Relaxed structures: Ag2Zn2AlGaTe6

In Ag2Zn2AlGaTe6, every Te atom was replaced by S or Se. Each began in the structure of Ag2Zn2AlGaTe6, and the atoms and the lattice relaxed within its symmetry.

Ag2Zn2AlGaTe6 (P1), relaxed in BEEF-vdW (VASP):
12
Lattice="7.4149 2.2162 -0.0395 4.659 -2.2155 5.7673 2.7547 -4.4292 -5.8054" pbc="T T T"
Te 6.061 -2.222 -2.565
Zn 10.801 -4.428 -1.986
Zn 3.397 -2.209 -1.937
Te 10.212 -2.211 -0.559
Te 2.814 0.003 -0.5
Ag 7.411 -2.213 -0.054
Ag 7.418 2.202 -0.055
Te 6.714 -4.435 1.527
Te 6.665 -0.004 1.538
Ga 11.516 -2.207 1.777
Al 4.07 -0.001 1.842
Te 10.716 0.014 3.207

Ag2Zn2AlGaTe6 (P1), relaxed in r2SCAN50 (our DFT code):
12
Lattice="7.2585 2.1576 -0.0443 4.5561 -2.1563 5.6534 2.7006 -4.3107 -5.6961" pbc="T T T"
Te 5.926 -2.146 -2.538
Zn 10.577 -4.311 -1.953
Zn 3.315 -2.148 -1.905
Te 10.024 -2.15 -0.537
Te 2.77 0.005 -0.484
Ag 7.267 -2.158 -0.076
Te 6.535 -4.315 1.509
Te 6.521 -0.003 1.519
Ga 11.26 -2.152 1.743
Al 3.989 0.001 1.806
Te 10.487 0 3.116
Ag 4.565 -2.168 5.623

Ag2Zn2AlGaS6 (P1), relaxed in r2SCAN+D4 (our DFT code):
12
Lattice="6.4335 1.8873 -0.058 4.0242 -1.887 5.0339 2.4091 -3.7741 -5.0917" pbc="T T T"
S 5.222 -1.896 -2.351
Zn 9.371 -3.778 -1.759
Zn 2.935 -1.883 -1.698
S 8.948 -1.886 -0.491
S 2.54 0 -0.411
Ag 6.45 -1.872 -0.138
S 5.756 -3.774 1.398
S 5.721 0 1.42
Ga 9.979 -1.886 1.534
Al 3.529 -0.001 1.612
S 9.251 0.01 2.69
Ag 4.058 -1.903 4.959

Ag2Zn2AlGaS6 (P1), relaxed in r2SCAN50 (our DFT code):
12
Lattice="6.4593 1.8896 -0.0641 4.0358 -1.8896 5.0551 2.4235 -3.7792 -5.1191" pbc="T T T"
S 5.25 -1.898 -2.396
Zn 9.413 -3.783 -1.778
Zn 2.953 -1.886 -1.709
S 9.006 -1.889 -0.49
S 2.568 0 -0.407
Ag 6.477 -1.877 -0.136
S 5.752 -3.779 1.418
S 5.721 0 1.435
Ga 10.013 -1.889 1.532
Al 3.541 -0.001 1.611
S 9.289 0.009 2.664
Ag 4.067 -1.903 4.988

Ag2Zn2AlGaSe6 (P1), relaxed in r2SCAN50 (our DFT code):
12
Lattice="6.7613 1.9886 -0.0639 4.2265 -1.9873 5.2868 2.5334 -3.9741 -5.35" pbc="T T T"
Se 5.503 -1.987 -2.467
Zn 9.855 -3.975 -1.854
Zn 3.092 -1.98 -1.785
Se 9.393 -1.983 -0.516
Se 2.649 0.004 -0.437
Ag 6.77 -1.984 -0.124
Se 6.046 -3.979 1.456
Se 6.021 -0.004 1.47
Ga 10.486 -1.983 1.601
Al 3.712 0.003 1.682
Se 9.735 0.009 2.823
Ag 4.247 -2.005 5.228

Ag2Zn2AlGaSe6 (P1), relaxed in LDA (CP2K):
12
Lattice="6.6704 1.9834 -0.0417 4.1867 -1.9835 5.2025 2.4836 -3.9665 -5.2439" pbc="T T T"
Se 5.431 -1.989 -2.347
Zn 9.721 -3.97 -1.791
Zn 3.047 -1.979 -1.746
Se 9.21 -1.983 -0.509
Se 2.564 0 -0.444
Ag 6.67 -1.974 -0.087
Se 6.022 -3.967 1.398
Se 5.988 0 1.418
Ga 10.352 -1.981 1.6
Al 3.668 -0.002 1.666
Se 9.624 0.007 2.864
Ag 4.203 -1.994 5.162
